Relaxed crystal structures

LaPtAu (F-43m), relaxed in r2SCAN:
{"group": "F-43m", "cell": {"a": 6.927}, "sites": [["Pt", "4a", 0, 0, 0], ["La", "4c", 0.25, 0.25, 0.25], ["Au", "4b", 0.5, 0.5, 0.5]]}
